Relaxed surfaces of Cd2Nb2O7 (Fd-3m)

Miller indices refer to the conventional cell with roughly a = 10.4 Å. A slab's termination, or an adsorbate's site, needn't be the most stable one. Unless it was free, the lattice is the bulk crystal's, which may come from another functional.

A (111) slab (16 Cd, 16 Nb and 56 O atoms), relaxed in r2SCAN with the first 38 atoms held:
88
Lattice="7.3466 0 0 0 12.7248 0 0 0 26.777" pbc="T T F"
Nb 0 2.121 11.48
Nb 3.673 2.121 11.48
Cd 1.837 5.302 11.48
Nb 5.51 5.302 11.48
Nb 0 8.483 11.48
Nb 3.673 8.483 11.48
Nb 1.837 11.664 11.48
Cd 5.51 11.664 11.48
O 5.51 1.542 11.889
O 4.09 4.001 11.889
O 6.93 4.001 11.889
O 1.837 7.904 11.889
O 0.417 10.363 11.889
O 3.256 10.363 11.889
O 0.417 1.88 13.389
O 3.256 1.88 13.389
O 5.51 5.783 13.389
O 4.09 8.242 13.389
O 6.93 8.242 13.389
O 1.837 12.146 13.389
O 1.837 5.302 13.729
O 5.51 11.664 13.729
Nb 1.837 1.06 14.479
Cd 5.51 1.06 14.479
Cd 0 4.242 14.479
Cd 3.673 4.242 14.479
Cd 1.837 7.423 14.479
Nb 5.51 7.423 14.479
Cd 0 10.604 14.479
Cd 3.673 10.604 14.479
O 5.51 3.181 15.229
O 1.837 9.544 15.229
O 0.417 0.241 15.569
O 3.256 0.241 15.569
O 1.837 2.7 15.569
O 4.09 6.603 15.569
O 6.93 6.603 15.569
O 5.51 9.062 15.569
O 1.882 9.576 6.922
O 4.675 4.162 7.234
O 5.526 1.322 7.59
O 1.846 1.069 8.023
O 5.559 7.348 8.018
Nb 5.362 2.985 8.409
Cd 3.699 0.096 8.522
Cd 7.288 0.193 8.547
Cd 3.92 6.038 8.48
Cd 5.506 9.376 8.649
Cd 1.793 3.094 8.67
Cd 7.258 6.281 8.701
Nb 1.854 9.548 8.652
O 1.843 5.278 9.129
O 5.488 11.518 9.177
O 0.355 8.674 9.427
O 3.345 8.698 9.431
O 1.848 11.259 9.419
O 3.931 2.499 9.527
O 7.021 2.533 9.513
O 5.618 4.769 9.611
O 0.407 0.218 11.002
O 3.268 0.229 11.001
O 4.076 6.627 11.032
O 1.842 2.705 11.111
O 6.972 6.622 11.067
O 5.513 9.061 11.056
O 6.973 10.754 16.771
O 5.531 0.613 17.06
O 3.126 4.607 17.221
Cd 5.932 2.853 17.326
Nb 3.647 0.052 17.421
O 0.219 4.437 17.449
Nb 3.62 6.415 17.382
Cd 1.719 9.463 17.44
O 1.757 7.039 17.48
Nb 5.547 9.542 17.454
O 3.932 8.461 17.679
Nb 0.014 12.545 17.708
O 1.963 11.872 17.779
O 4.483 11.075 17.904
O 0.477 1.725 18.032
Nb 1.82 3.191 17.955
O 3.301 1.744 18.084
Nb 7.285 6.314 18.087
O 5.278 6.126 18.169
O 6.84 8.437 18.195
O 6.829 11.924 19.23
O 1.961 3.689 19.572
O 0.32 6.131 19.723

A (110) slab (12 Cd, 12 Nb and 42 O atoms), relaxed in r2SCAN with the first 26 atoms held:
66
Lattice="7.3466 0 0 0 10.3897 0 0 0 25.8" pbc="T T F"
Cd 1.837 2.597 11.063
Nb 5.51 2.597 11.063
Nb 1.837 7.792 11.063
Cd 5.51 7.792 11.063
O 4.09 1.299 11.48
O 6.93 1.299 11.48
O 0.417 9.091 11.48
O 3.256 9.091 11.48
Nb 0 0 12.9
Nb 3.673 0 12.9
O 1.837 0.709 12.9
O 5.51 3.306 12.9
O 1.837 3.896 12.9
Cd 0 5.195 12.9
Cd 3.673 5.195 12.9
O 5.51 6.494 12.9
O 1.837 7.083 12.9
O 5.51 9.681 12.9
O 4.09 1.299 14.32
O 6.93 1.299 14.32
O 0.417 9.091 14.32
O 3.256 9.091 14.32
Cd 1.837 2.597 14.737
Nb 5.51 2.597 14.737
Nb 1.837 7.792 14.737
Cd 5.51 7.792 14.737
O 0.214 6.887 7.38
O 3.459 6.887 7.38
O 4.035 3.667 7.703
O 6.985 3.667 7.703
Cd 5.51 7.702 7.778
Nb 1.837 7.139 8.249
O 1.837 5.119 8.644
Nb 3.794 4.848 8.899
Nb 7.226 4.848 8.899
O 5.51 5.806 8.975
O 1.837 8.798 9.075
O 5.51 9.216 9.309
Cd 3.71 0.219 9.392
Cd 7.31 0.219 9.392
O 5.51 1.811 9.395
O 1.837 1.254 9.461
O 0.514 6.754 10.147
O 3.159 6.754 10.147
O 3.99 3.966 10.604
O 7.03 3.966 10.604
O 3.99 3.966 15.196
O 7.03 3.966 15.196
O 0.514 6.754 15.653
O 3.159 6.754 15.653
O 1.837 1.254 16.339
Cd 3.71 0.219 16.408
Cd 7.31 0.219 16.408
O 5.51 1.811 16.405
O 5.51 9.216 16.491
O 1.837 8.798 16.725
O 5.51 5.806 16.825
Nb 3.794 4.848 16.901
Nb 7.226 4.848 16.901
O 1.837 5.119 17.156
Nb 1.837 7.139 17.551
Cd 5.51 7.702 18.022
O 4.035 3.667 18.097
O 6.985 3.667 18.097
O 0.214 6.887 18.42
O 3.459 6.887 18.42

A (111) slab (8 Cd, 8 Nb and 28 O atoms), relaxed in r2SCAN with the first 18 atoms held:
44
Lattice="7.3466 0 0 -3.6733 6.3624 0 0 0 25.2774" pbc="T T F"
Cd 0 0 10.799
Cd 3.673 0 10.799
Cd -1.837 3.181 10.799
Nb 1.837 3.181 10.799
O -1.837 5.302 11.548
O 0.417 2.362 11.889
O 3.256 2.362 11.889
O 1.837 4.82 11.889
O 4.09 0.241 13.389
O 6.93 0.241 13.389
O 5.51 2.7 13.389
Nb 0 2.121 13.798
Nb 3.673 2.121 13.798
Cd -1.837 5.302 13.798
Nb 1.837 5.302 13.798
O 1.837 1.542 14.207
O 0.417 4.001 14.207
O 3.256 4.001 14.207
O 0.462 2.388 7.063
O 3.211 2.388 7.063
O 1.837 4.768 7.063
O -1.837 3.73 7.46
O -3.198 6.088 7.46
O -0.476 6.088 7.46
Nb 1.837 1.132 7.678
Nb 0.062 4.206 7.678
Nb 3.612 4.206 7.678
Cd 5.51 1.06 7.752
O 1.837 1.471 9.485
O 0.356 4.036 9.485
O 3.318 4.036 9.485
O 5.51 1.06 9.971
O -0.491 1.837 15.551
O 4.164 1.837 15.551
O 1.837 5.869 15.551
O -1.837 5.302 15.972
Cd 1.837 1.009 16.827
Cd -0.045 4.267 16.827
Cd 3.718 4.267 16.827
Nb 5.51 1.06 17.017
O 1.837 3.181 17.103
O 3.972 0.173 17.664
O 7.048 0.173 17.664
O 5.51 2.836 17.664

A (331) slab (20 Cd, 20 Nb and 70 O atoms), relaxed in r2SCAN with the first 43 atoms held:
110
Lattice="7.3466 0 0 3.6733 16.0116 0 0 0 27.239" pbc="T T F"
Nb 3.673 5.056 11.399
Nb 7.347 5.056 11.399
Nb 5.51 13.062 11.399
Cd 9.183 13.062 11.399
O 1.837 4.366 11.561
O 4.09 11.894 12.102
O 6.93 11.894 12.102
O 5.51 1.838 12.157
O 1.837 1.264 12.292
O 3.256 6.646 12.482
O 7.764 6.646 12.482
Cd 0 0 12.59
Cd 3.673 0 12.59
Nb 1.837 8.006 12.59
Cd 5.51 8.006 12.59
O 3.256 9.366 12.698
O 7.764 9.366 12.698
O 9.183 14.748 12.888
O 5.51 14.174 13.024
O 4.09 4.118 13.078
O 6.93 4.118 13.078
O 9.183 11.645 13.62
Cd 1.837 2.95 13.782
Nb 5.51 2.95 13.782
Nb 3.673 10.955 13.782
Nb 7.347 10.955 13.782
O 5.51 10.265 13.945
O 4.09 1.781 14.486
O 6.93 1.781 14.486
O 1.837 7.737 14.541
O 5.51 7.163 14.676
O 4.09 12.545 14.866
O 6.93 12.545 14.866
Cd 3.673 5.899 14.974
Cd 7.347 5.899 14.974
Nb 5.51 13.905 14.974
Cd 9.183 13.905 14.974
O 4.09 15.265 15.082
O 6.93 15.265 15.082
O 1.837 4.635 15.272
O 5.51 4.061 15.407
O 3.256 10.017 15.462
O 7.764 10.017 15.462
O 1.837 6.089 7.392
Cd 3.578 4.544 7.934
Cd 7.442 4.544 7.934
O 5.51 5.46 7.914
O 5.51 2.499 8.143
O 1.837 3.293 8.284
O 5.51 15.189 8.403
O 3.372 8.383 8.513
O 7.648 8.383 8.513
O 9.183 14.558 8.611
Nb 1.837 7.311 8.749
Cd 5.51 7.354 8.937
Nb 3.695 15.037 9.127
Nb 7.325 15.037 9.127
O 4.002 0.681 9.612
O 7.018 0.681 9.612
O 5.51 12.757 9.637
Nb 5.51 2.295 9.881
O 3.182 5.994 9.864
O 7.838 5.994 9.864
Cd 1.837 2.414 10.211
Cd 3.532 9.913 10.158
Cd 7.488 9.913 10.158
O 9.183 11.307 10.23
O 4.049 3.361 10.356
O 6.971 3.361 10.356
O 5.51 8.965 10.627
O 9.183 8.24 10.764
O 3.876 14.41 10.843
O 7.144 14.41 10.843
O 5.51 5.688 11.327
O 1.837 1.694 16.032
Cd 5.51 8.844 16.037
Nb 9.183 8.845 16.035
Nb 3.645 0.82 16.209
Nb 7.375 0.82 16.209
O 5.51 0.292 16.42
O 3.318 7.573 16.779
O 7.702 7.573 16.779
O 9.183 12.829 16.978
O 5.51 13.446 16.964
Cd 1.837 3.725 17.237
Cd 3.711 11.735 17.19
Cd 7.309 11.735 17.19
O 4.056 2.525 17.343
O 6.964 2.525 17.343
Nb 5.51 3.7 17.259
O 5.51 10.517 17.496
O 4.256 15.941 17.775
O 6.764 15.941 17.775
O 9.183 9.697 17.874
O 4.274 4.951 18.202
O 6.746 4.951 18.202
O 1.837 5.802 18.318
Nb 3.627 6.71 18.43
Nb 7.393 6.71 18.43
O 5.51 7.445 18.525
Nb 5.51 14.527 18.507
Cd 9.183 14.069 18.843
O 3.948 13.842 19.303
O 7.072 13.842 19.303
Cd 5.51 9.761 19.589
Nb 9.183 9.421 19.737
O 3.1 7.727 19.861
O 7.92 7.727 19.861
O 3.392 10.326 20.138
O 7.628 10.326 20.138

A (211) slab (20 Cd, 20 Nb and 70 O atoms), relaxed in r2SCAN with the first 44 atoms held:
110
Lattice="7.3466 0 0 0 17.9955 0 0 0 26.2036" pbc="T T F"
O 1.837 3.409 11.293
O 1.837 16.905 11.293
O 4.09 4.908 11.632
O 6.93 4.908 11.632
O 4.09 9.407 11.632
O 6.93 9.407 11.632
Nb 0 2.999 11.872
Nb 3.673 2.999 11.872
Cd 0 11.997 11.872
Cd 3.673 11.997 11.872
O 0.417 1.09 12.113
O 3.256 1.09 12.113
O 0.417 14.587 12.113
O 3.256 14.587 12.113
O 5.51 2.59 12.451
O 5.51 7.089 12.451
Nb 1.837 0 12.933
Cd 5.51 0 12.933
O 1.837 6.748 12.933
Cd 1.837 8.998 12.933
Nb 5.51 8.998 12.933
O 1.837 11.247 12.933
O 5.51 10.907 13.414
O 5.51 15.406 13.414
O 0.417 3.409 13.752
O 3.256 3.409 13.752
O 0.417 16.905 13.752
O 3.256 16.905 13.752
Cd 0 5.999 13.993
Cd 3.673 5.999 13.993
Nb 0 14.996 13.993
Nb 3.673 14.996 13.993
O 4.09 8.588 14.234
O 6.93 8.588 14.234
O 4.09 13.087 14.234
O 6.93 13.087 14.234
O 1.837 1.09 14.572
O 1.837 14.587 14.572
O 5.51 0.75 15.054
Nb 1.837 2.999 15.054
Cd 5.51 2.999 15.054
O 5.51 5.249 15.054
Cd 1.837 11.997 15.054
Nb 5.51 11.997 15.054
O 4.006 3.599 7.504
O 7.014 3.599 7.504
Cd 0.023 5.749 7.892
Cd 3.651 5.749 7.892
O 0.019 7.955 7.914
O 3.654 7.955 7.914
O 5.51 1.073 8.302
O 0.303 12.015 8.335
O 3.37 12.015 8.335
Nb 5.51 2.911 8.408
Cd 1.837 2.97 8.668
Cd 5.51 12.023 8.836
Nb 1.837 12.923 8.836
O 1.837 5.176 8.909
O 1.837 0.874 9.036
O 5.51 5.262 9.096
O 5.51 9.681 9.24
O 0.582 14.642 9.409
O 3.091 14.642 9.409
Nb 3.72 8.804 9.507
Nb 7.299 8.804 9.507
Cd 3.771 0.281 9.73
Cd 7.249 0.281 9.73
O 1.837 9.303 9.729
O 4.187 2.731 10.074
O 6.833 2.731 10.074
O 3.92 7.149 10.322
O 7.1 7.149 10.322
O 1.837 12.662 10.655
Nb 1.837 15.066 10.766
O 5.51 17.224 10.793
Cd 1.837 5.84 10.945
Nb 5.51 5.932 10.862
O 5.51 12.781 10.923
Cd 5.51 14.995 10.891
O 1.837 5.161 15.484
O 1.837 9.414 15.627
O 4.095 15.513 15.932
O 6.925 15.513 15.932
Nb 3.721 8.999 16.017
Nb 7.299 8.999 16.017
O 4.149 10.807 15.976
O 6.87 10.807 15.976
Cd 0.014 17.924 16.134
Cd 3.659 17.924 16.134
O 0.357 2.904 16.356
O 3.317 2.904 16.356
O 5.51 8.404 16.677
O 5.51 12.974 16.738
O 1.837 17.102 16.832
O 1.837 12.969 16.889
O 0.575 7.481 17.007
O 3.099 7.481 17.007
Nb 5.51 14.82 17.01
Cd 1.837 14.997 16.991
Nb 1.837 5.938 17.202
Cd 5.51 5.96 17.21
O 0.306 5.104 17.959
O 3.367 5.104 17.959
O 3.953 1.148 18.175
O 7.067 1.148 18.175
Nb 0.036 2.863 18.251
Nb 3.638 2.863 18.251
O 5.51 3.444 18.587
O 5.51 15.422 18.624
O 1.837 2.948 19.008
